Relaxed crystal structures

WN (Fm-3m), relaxed in r2SCAN:
{"group": "Fm-3m", "cell": {"a": 4.332}, "sites": [["W", "4a", 0, 0, 0], ["N", "4b", 0.5, 0.5, 0.5]]}
